Relaxed crystal structures

Mg3Si2Te6 (P-31c), relaxed in r2SCAN+rVV10:
{"group": "P-31c", "cell": {"a": 7.102, "c": 14.483}, "sites": [["Mg", "4f", "1/3", "2/3", 0.9985], ["Mg", "2c", "1/3", "2/3", 0.25], ["Si", "4e", 0, 0, 0.0805], ["Te", "12i", 0.3411, 0, 0.1265]]}

Mg9Si2Te12 (P-31m), relaxed in r2SCAN+rVV10:
{"group": "P-31m", "cell": {"a": 7.199, "c": 14.174}, "sites": [["Mg", "2c", "1/3", "2/3", 0], ["Mg", "4h", "1/3", "2/3", 0.2796], ["Mg", "2d", "1/3", "2/3", 0.5], ["Mg", "1b", 0, 0, 0.5], ["Si", "2e", 0, 0, 0.0826], ["Te", "6k", 0.3401, 0, 0.1282], ["Te", "6k", 0.6732, 0, 0.3775]]}

AgMgSiTe3 (P-31m), relaxed in r2SCAN+rVV10:
{"group": "P-31m", "cell": {"a": 7.144, "c": 7.42}, "sites": [["Mg", "2c", "1/3", "2/3", 0], ["Ag", "2d", "1/3", "2/3", 0.5], ["Si", "2e", 0, 0, 0.157], ["Te", "6k", 0.3396, 0, 0.2474]]}

AgMgSiTe3 (C2/m), relaxed in r2SCAN+rVV10:
{"group": "C2/m", "cell": {"a": 7.16, "b": 12.374, "c": 7.924, "beta": 91.38}, "sites": [["Si", "4i", -0.004, 0, 0.1452], ["Mg", "4g", 0, 0.3283, 0], ["Te", "4i", 0.3431, 0, 0.2133], ["Te", "8j", 0.8356, 0.1695, 0.2401], ["Ag", "4i", 0.3136, 0, 0.5542]]}

Ag2Mg3Te4 (P-43m), relaxed in r2SCAN+rVV10:
{"group": "P-43m", "cell": {"a": 6.508}, "sites": [["Ag", "1a", 0, 0, 0], ["Ag", "1b", 0.5, 0.5, 0.5], ["Mg", "3c", 0, 0.5, 0.5], ["Te", "4e", 0.2476, 0.2476, 0.2476]]}
